Relaxed structures: Pnma CaTiO3(010) on I4/mmm CaO2(001)

2 cells of CaTiO3(010) on 5 of CaO2(001), with [10-1] along [120]; the film is strained by −3.5% and −4.9% in the plane and +3.6% along its normal. The learned potential PET-MAD placed the film on the substrate, for up to three pairs of terminations. DFT then relaxed up to 6 Å on each side of the interface, with the rest of the substrate held and the rest of the film rigid, and the same atoms of each slab alone.

The interface (50 Ca, 120 O and 20 Ti atoms), relaxed in r2SCAN+rVV10:
190
Lattice="3.2731 6.5462 0 -6.5462 3.2731 0 0 0 51.84" pbc="T T F"
O -3.276 3.264 6.634
O -0.002 3.264 6.634
O -3.276 6.537 6.634
O -0.003 6.537 6.634
O -3.276 9.81 6.634
Ca -1.639 1.629 7.456
Ca -4.912 4.902 7.456
Ca -1.639 4.902 7.456
Ca 1.634 4.902 7.456
Ca -1.639 8.175 7.456
O -3.273 3.267 8.143
O 0 3.267 8.143
O -3.273 6.54 8.143
O 0 6.54 8.143
O -3.273 9.813 8.143
O -1.651 1.641 9.996
O -4.924 4.914 9.996
O -1.651 4.914 9.996
O 1.622 4.914 9.996
O -1.651 8.188 9.996
Ca -3.283 3.274 10.757
Ca -0.01 3.274 10.757
Ca -3.283 6.547 10.757
Ca -0.01 6.547 10.757
Ca 3.264 6.547 10.757
O -1.637 1.637 11.493
O -4.91 4.91 11.493
O -1.637 4.91 11.493
O 1.637 4.91 11.493
O -1.637 8.183 11.493
O 0 0 13.307
O -3.273 3.273 13.307
O 0 3.273 13.307
O -3.273 6.546 13.307
O 0 6.546 13.307
Ca -1.637 1.637 14.058
Ca -4.91 4.91 14.058
Ca -1.637 4.91 14.058
Ca 1.637 4.91 14.058
Ca -1.637 8.183 14.058
O 0 0 14.81
O -3.273 3.273 14.81
O 0 3.273 14.81
O -3.273 6.546 14.81
O 0 6.546 14.81
O -1.637 1.637 16.623
O -4.91 4.91 16.623
O -1.637 4.91 16.623
O 1.637 4.91 16.623
O -1.637 8.183 16.623
Ca 0 0 17.375
Ca -3.273 3.273 17.375
Ca 0 3.273 17.375
Ca -3.273 6.546 17.375
Ca 0 6.546 17.375
O -1.637 1.637 18.127
O -4.91 4.91 18.127
O -1.637 4.91 18.127
O 1.637 4.91 18.127
O -1.637 8.183 18.127
O 0 0 19.94
O -3.273 3.273 19.94
O 0 3.273 19.94
O -3.273 6.546 19.94
O 0 6.546 19.94
Ca 1.621 4.894 20.646
Ca -1.656 1.593 20.724
Ca -4.903 4.895 20.717
Ca -1.634 4.908 20.666
Ca -1.617 8.141 20.702
O -3.251 3.235 21.431
O -0.029 3.25 21.428
O -3.267 6.537 21.435
O -0.001 6.486 21.436
O -3.271 9.729 21.426
O -4.818 4.949 23.145
O -1.528 1.686 23.255
O -1.59 5.04 23.431
O 1.624 4.955 23.413
O -1.527 8.192 23.369
Ca -6.507 3.303 23.796
Ca 0.017 3.286 23.845
Ca -3.227 3.277 23.887
Ca -3.279 6.595 24.014
O -4.937 4.903 24.65
Ca -0.053 6.502 24.671
O -1.606 1.579 24.753
O -1.744 4.794 24.91
O 1.585 4.793 24.91
O -1.729 8.269 24.859
O -0.117 6.505 26.962
O -1.945 2.944 27.236
O -5.258 4.912 27.233
O -3.236 7.622 27.241
Ca -0.997 0.865 27.288
Ca -4.202 2.122 27.302
Ca 0.993 4.014 27.292
Ca -2.288 5.459 27.33
O -0.539 4.509 28.891
O 1.744 5.905 28.888
O -5.42 2.856 29.047
O -3.214 4.357 29.09
Ti -5.064 4.725 29.071
Ti -3.348 7.955 29.132
Ti -1.818 3.097 29.161
O -2.98 1.599 29.34
Ti -0.065 6.282 29.289
O -0.363 1.874 29.383
O -4.625 6.56 29.396
O -1.897 6.733 29.375
O 0.109 6.032 31.139
Ca -0.997 0.557 31.17
Ca -4.353 2.236 31.163
O -1.812 3.387 31.17
Ca 0.537 3.718 31.174
O -4.945 4.463 31.198
Ca -2.819 5.507 31.17
O -3.401 8.245 31.168
O -2.931 1.606 32.874
O -0.296 1.883 32.875
O -4.568 6.516 32.874
O -1.933 6.793 32.875
Ti -1.753 3.063 33.137
Ti -5.026 4.699 33.139
Ti -0.116 6.336 33.139
Ti -3.39 7.973 33.137
O -5.488 2.883 33.406
O -3.212 4.242 33.404
O -0.578 4.52 33.406
O 1.698 5.878 33.404
Ca -0.753 0.64 35.111
Ca -4.048 2.333 35.112
O -1.72 2.733 35.113
Ca 0.862 3.969 35.112
O -5.199 4.993 35.113
Ca -2.39 5.549 35.111
O -0.289 6.63 35.113
O -3.356 7.642 35.113
O -5.485 2.883 36.821
O -3.21 4.242 36.82
O -0.576 4.52 36.821
O 1.7 5.879 36.82
Ti -1.753 3.062 37.084
Ti -5.026 4.699 37.084
Ti -0.116 6.335 37.084
Ti -3.39 7.971 37.084
O -2.928 1.606 37.353
O -0.294 1.885 37.351
O -4.565 6.516 37.353
O -1.93 6.795 37.351
Ca -1.116 0.576 39.057
O -1.786 3.393 39.059
Ca 0.54 3.792 39.057
O -4.853 4.405 39.058
Ca -2.753 5.485 39.057
O 0.057 6.041 39.058
O -3.423 8.302 39.059
Ca -1.097 8.701 39.057
O -2.918 1.601 40.733
O -0.286 1.887 40.734
O -4.555 6.511 40.733
O -1.923 6.796 40.734
Ti -1.759 3.057 40.995
Ti -5.033 4.692 40.994
Ti -0.123 6.329 40.994
Ti -3.396 7.967 40.995
O -5.476 2.877 41.297
O -3.203 4.242 41.297
O -0.566 4.514 41.297
O 1.706 5.879 41.297
O -1.695 2.675 42.968
O -5.21 5.035 42.969
O -0.3 6.672 42.969
O -3.332 7.585 42.968
Ca -0.737 0.571 43.069
Ca -4.071 2.385 43.068
Ca 0.838 4.022 43.068
Ca -2.374 5.481 43.069
O -5.633 2.925 44.675
O -3.3 4.104 44.667
O -0.724 4.561 44.675
O 1.61 5.741 44.667
Ti -1.674 2.981 44.824
Ti -5.009 4.804 44.825
Ti -0.099 6.441 44.825
Ti -3.311 7.891 44.824
O -2.934 1.598 45.239
O -0.3 1.876 45.228
O -4.57 6.507 45.239
O -1.936 6.785 45.228

The strained slab of Pnma CaTiO3(010) alone (20 Ca, 60 O and 20 Ti atoms), relaxed in r2SCAN+rVV10:
100
Lattice="3.2731 6.5462 0 -6.5462 3.2731 0 0 0 32" pbc="T T F"
O -1.754 2.88 6.98
O -5.143 4.865 6.98
O -0.233 6.502 6.98
O -3.39 7.79 6.98
Ca -0.836 0.721 7.125
Ca -4.069 2.233 7.124
Ca 0.841 3.869 7.124
Ca -2.473 5.63 7.125
O -5.418 2.856 8.795
O -3.179 4.322 8.796
O -0.508 4.492 8.795
O 1.731 5.958 8.796
Ti -1.758 3.087 8.931
Ti -5.022 4.696 8.932
Ti -0.112 6.333 8.932
Ti -3.395 7.997 8.931
O -2.989 1.643 9.135
O -0.327 1.841 9.134
O -4.626 6.552 9.135
O -1.964 6.751 9.134
Ca -1.096 0.584 10.948
Ca -4.358 2.187 10.947
O -1.788 3.363 10.937
Ca 0.552 3.824 10.947
O -4.882 4.458 10.936
Ca -2.733 5.494 10.948
O 0.028 6.094 10.936
O -3.425 8.273 10.937
O -2.928 1.618 12.641
O -0.293 1.895 12.642
O -4.565 6.528 12.641
O -1.93 6.805 12.642
Ti -1.75 3.075 12.904
Ti -5.023 4.711 12.905
Ti -0.113 6.348 12.905
Ti -3.387 7.985 12.904
O -5.485 2.896 13.173
O -3.209 4.254 13.171
O -0.575 4.532 13.173
O 1.701 5.89 13.171
Ca -0.751 0.652 14.878
Ca -4.045 2.345 14.878
O -1.717 2.745 14.879
Ca 0.865 3.982 14.878
O -5.196 5.005 14.88
Ca -2.387 5.561 14.878
O -0.286 6.642 14.88
O -3.353 7.654 14.879
O -5.483 2.896 16.588
O -3.207 4.254 16.586
O -0.573 4.532 16.588
O 1.703 5.891 16.586
Ti -1.751 3.074 16.851
Ti -5.023 4.711 16.851
Ti -0.114 6.347 16.851
Ti -3.387 7.983 16.851
O -2.925 1.618 17.12
O -0.291 1.897 17.118
O -4.562 6.528 17.12
O -1.928 6.807 17.118
Ca -1.113 0.588 18.824
O -1.783 3.405 18.826
Ca 0.543 3.804 18.824
O -4.85 4.417 18.825
Ca -2.75 5.497 18.824
O 0.06 6.053 18.825
O -3.42 8.315 18.826
Ca -1.094 8.713 18.824
O -2.916 1.613 20.499
O -0.283 1.899 20.5
O -4.552 6.523 20.499
O -1.92 6.809 20.5
Ti -1.757 3.069 20.762
Ti -5.03 4.704 20.761
Ti -0.12 6.341 20.761
Ti -3.393 7.979 20.762
O -5.473 2.889 21.064
O -3.2 4.254 21.064
O -0.564 4.526 21.064
O 1.709 5.891 21.064
O -1.692 2.688 22.735
O -5.207 5.047 22.736
O -0.297 6.684 22.736
O -3.329 7.597 22.735
Ca -0.735 0.583 22.835
Ca -4.069 2.397 22.835
Ca 0.841 4.034 22.835
Ca -2.371 5.493 22.835
O -5.63 2.937 24.442
O -3.297 4.116 24.434
O -0.721 4.574 24.442
O 1.613 5.753 24.434
Ti -1.672 2.993 24.59
Ti -5.006 4.816 24.592
Ti -0.096 6.453 24.592
Ti -3.308 7.903 24.59
O -2.931 1.61 25.006
O -0.297 1.888 24.995
O -4.567 6.52 25.006
O -1.934 6.797 24.995

The interface (50 Ca, 120 O and 20 Ti atoms), relaxed in r2SCAN+rVV10:
190
Lattice="3.2731 6.5462 0 -6.5462 3.2731 0 0 0 51.84" pbc="T T F"
O -3.276 3.264 6.717
O -0.002 3.264 6.717
O -3.276 6.537 6.717
O -0.003 6.537 6.717
O -3.276 9.81 6.717
Ca -1.639 1.629 7.539
Ca -4.912 4.902 7.539
Ca -1.639 4.902 7.539
Ca 1.634 4.902 7.539
Ca -1.639 8.175 7.539
O -3.273 3.267 8.226
O 0 3.267 8.226
O -3.273 6.54 8.226
O 0 6.54 8.226
O -3.273 9.813 8.226
O -1.651 1.641 10.079
O -4.924 4.914 10.079
O -1.651 4.914 10.079
O 1.622 4.914 10.079
O -1.651 8.188 10.079
Ca -3.283 3.274 10.84
Ca -0.01 3.274 10.84
Ca -3.283 6.547 10.84
Ca -0.01 6.547 10.84
Ca 3.264 6.547 10.84
O -1.637 1.637 11.576
O -4.91 4.91 11.576
O -1.637 4.91 11.576
O 1.637 4.91 11.576
O -1.637 8.183 11.576
O 0 0 13.389
O -3.273 3.273 13.389
O 0 3.273 13.389
O -3.273 6.546 13.389
O 0 6.546 13.389
Ca -1.637 1.637 14.141
Ca -4.91 4.91 14.141
Ca -1.637 4.91 14.141
Ca 1.637 4.91 14.141
Ca -1.637 8.183 14.141
O 0 0 14.893
O -3.273 3.273 14.893
O 0 3.273 14.893
O -3.273 6.546 14.893
O 0 6.546 14.893
O -1.637 1.637 16.706
O -4.91 4.91 16.706
O -1.637 4.91 16.706
O 1.637 4.91 16.706
O -1.637 8.183 16.706
Ca 0 0 17.458
Ca -3.273 3.273 17.458
Ca 0 3.273 17.458
Ca -3.273 6.546 17.458
Ca 0 6.546 17.458
O -1.637 1.637 18.21
O -4.91 4.91 18.21
O -1.637 4.91 18.21
O 1.637 4.91 18.21
O -1.637 8.183 18.21
O 0 0 20.023
O -3.273 3.273 20.023
O 0 3.273 20.023
O -3.273 6.546 20.023
O 0 6.546 20.023
Ca -1.626 1.607 20.635
Ca 1.633 4.927 20.679
Ca -1.64 8.174 20.671
Ca -4.919 4.867 20.885
Ca -1.627 4.933 20.879
O -3.266 3.113 21.51
O 0.004 3.25 21.507
O 0.034 6.547 21.526
O 3.244 6.521 21.524
O -3.275 6.652 21.515
O -1.722 4.709 23.171
O -4.794 5.041 23.191
Ca 0.058 3.31 23.887
O 1.583 5.123 23.908
O -1.647 8.152 23.864
Ca -3.279 3.287 23.976
Ca -3.293 6.505 24.005
O -1.546 1.541 24.201
O -4.952 4.773 24.641
O -1.647 5.044 24.61
Ca -0.012 6.602 24.897
Ca -3.291 9.678 25.022
O 1.602 4.47 25.27
O -1.357 2.414 25.388
O -1.542 8.222 25.375
O 1.475 6.827 26.783
O -0.812 5.703 27.025
O -5.839 3.977 27.1
O -3.463 5.292 27.143
Ti -0.782 1.879 27.276
Ti 1.014 5.121 27.392
O 0.292 3.364 27.616
Ti -4.03 3.625 27.593
Ti -2.229 6.723 27.56
O -2.319 2.851 27.823
O -3.842 7.796 27.759
O -1.341 8.31 27.897
O -0.695 1.511 29.344
Ca -1.283 4.249 29.292
O 0.789 5.444 29.302
Ca -4.682 6.133 29.28
Ca -3.025 9.259 29.329
O -4.236 3.919 29.404
O -2.259 6.316 29.39
Ca 0.257 7.684 29.364
O -2.192 3.047 31.042
O 0.454 3.321 31.029
O -3.811 7.928 31.038
O -1.19 8.232 31.055
Ti -0.719 1.851 31.269
Ti 0.918 5.133 31.337
Ti -2.358 6.752 31.343
Ti -4.002 3.501 31.361
O -5.821 3.951 31.608
O -3.529 5.314 31.641
O -0.885 5.586 31.599
O 1.366 6.948 31.576
O -0.759 2.191 33.289
O -3.826 3.203 33.288
Ca -1.726 4.283 33.287
O 1.084 4.839 33.288
Ca -4.979 5.863 33.287
O -2.396 7.101 33.289
Ca -0.07 7.5 33.287
Ca -3.362 9.193 33.287
O -5.815 3.954 34.997
O -3.541 5.314 34.996
O -0.906 5.591 34.997
O 1.369 6.951 34.996
Ti -0.726 1.861 35.259
Ti -3.999 3.497 35.26
Ti 0.911 5.134 35.26
Ti -2.363 6.771 35.259
O -2.185 3.04 35.525
O 0.449 3.318 35.528
O -3.821 7.95 35.525
O -1.188 8.228 35.528
O -0.693 1.531 37.234
O -4.172 3.791 37.234
Ca -1.363 4.348 37.233
O 0.738 5.428 37.234
Ca -4.658 6.041 37.233
O -2.329 6.44 37.234
Ca 0.252 7.677 37.233
Ca -3 9.257 37.233
O -2.183 3.04 38.941
O 0.451 3.318 38.943
O -3.82 7.95 38.941
O -1.185 8.228 38.943
Ti -0.726 1.86 39.206
Ti -3.999 3.497 39.205
Ti 0.911 5.133 39.205
Ti -2.363 6.769 39.206
O -5.813 3.956 39.472
O -3.538 5.314 39.475
O -0.903 5.593 39.472
O 1.372 6.95 39.475
O -0.76 2.155 41.162
O -3.849 3.242 41.163
Ca -1.705 4.274 41.159
O 1.06 4.879 41.163
Ca -4.971 5.887 41.159
O -2.397 7.064 41.162
Ca -0.061 7.524 41.159
Ca -3.342 9.184 41.159
O -5.849 3.905 42.96
O -3.599 5.335 42.961
O -0.94 5.541 42.96
O 1.31 6.972 42.961
Ti -0.733 1.87 43.174
Ti -3.999 3.484 43.175
Ti 0.911 5.121 43.175
Ti -2.37 6.779 43.174
O -2.162 3.098 43.317
O 0.503 3.283 43.315
O -3.799 8.007 43.317
O -1.134 8.193 43.315
Ca -1.445 4.421 44.981
Ca -4.676 5.928 44.979
Ca 0.233 7.564 44.979
Ca -3.082 9.331 44.981
O -0.733 1.655 45.119
O -4.13 3.659 45.119
O 0.78 5.295 45.119
O -2.37 6.564 45.119

The strained slab of Pnma CaTiO3(010) alone (20 Ca, 60 O and 20 Ti atoms), relaxed in r2SCAN+rVV10:
100
Lattice="3.2731 6.5462 0 -6.5462 3.2731 0 0 0 32" pbc="T T F"
O -5.809 3.942 6.99
O -3.535 5.304 6.988
O -0.9 5.579 6.991
O 1.375 6.941 6.988
Ti -0.634 1.774 7.393
Ti -3.969 3.599 7.394
Ti 0.941 5.235 7.394
Ti -2.27 6.684 7.394
O -2.261 2.899 7.565
O 0.313 3.358 7.563
O -3.898 7.808 7.566
O -1.323 8.268 7.564
Ca -1.33 4.271 9.152
Ca -4.666 6.093 9.151
Ca 0.245 7.729 9.152
Ca -2.966 9.181 9.153
O -0.648 1.468 9.253
O -4.164 3.835 9.253
O 0.745 5.471 9.253
O -2.285 6.377 9.254
O -2.163 3.034 10.928
O 0.474 3.308 10.928
O -3.8 7.944 10.928
O -1.163 8.218 10.928
Ti -0.717 1.848 11.223
Ti -3.992 3.49 11.224
Ti 0.918 5.126 11.224
Ti -2.353 6.757 11.223
O -5.794 3.95 11.497
O -3.518 5.307 11.499
O -0.884 5.587 11.498
O 1.392 6.943 11.499
O -0.747 2.186 13.174
O -3.814 3.198 13.174
Ca -1.714 4.278 13.173
O 1.095 4.834 13.174
Ca -4.967 5.858 13.173
O -2.384 7.096 13.174
Ca -0.058 7.495 13.173
Ca -3.35 9.188 13.173
O -5.803 3.949 14.882
O -3.529 5.309 14.881
O -0.894 5.586 14.882
O 1.381 6.946 14.881
Ti -0.714 1.856 15.144
Ti -3.987 3.492 15.145
Ti 0.923 5.129 15.145
Ti -2.351 6.766 15.144
O -2.173 3.035 15.411
O 0.461 3.313 15.413
O -3.809 7.945 15.411
O -1.176 8.223 15.413
O -0.681 1.526 17.119
O -4.16 3.786 17.12
Ca -1.351 4.343 17.118
O 0.75 5.423 17.12
Ca -4.646 6.036 17.118
O -2.317 6.435 17.119
Ca 0.264 7.672 17.118
Ca -2.988 9.252 17.118
O -2.171 3.035 18.826
O 0.463 3.313 18.828
O -3.808 7.945 18.826
O -1.173 8.223 18.828
Ti -0.715 1.855 19.091
Ti -3.987 3.492 19.091
Ti 0.922 5.128 19.091
Ti -2.351 6.764 19.091
O -5.801 3.951 19.358
O -3.526 5.309 19.36
O -0.892 5.588 19.358
O 1.384 6.946 19.36
O -0.748 2.15 21.048
O -3.838 3.237 21.048
Ca -1.694 4.269 21.044
O 1.072 4.873 21.048
Ca -4.959 5.882 21.044
O -2.385 7.059 21.048
Ca -0.05 7.519 21.044
Ca -3.33 9.179 21.044
O -5.838 3.9 22.845
O -3.588 5.33 22.846
O -0.928 5.536 22.845
O 1.322 6.967 22.846
Ti -0.722 1.865 23.059
Ti -3.987 3.479 23.06
Ti 0.923 5.116 23.06
Ti -2.358 6.774 23.059
O -2.151 3.093 23.203
O 0.515 3.278 23.2
O -3.787 8.002 23.203
O -1.122 8.188 23.2
Ca -1.433 4.416 24.867
Ca -4.664 5.923 24.864
Ca 0.245 7.559 24.864
Ca -3.07 9.326 24.867
O -0.721 1.65 25.004
O -4.118 3.654 25.004
O 0.791 5.29 25.004
O -2.358 6.559 25.004
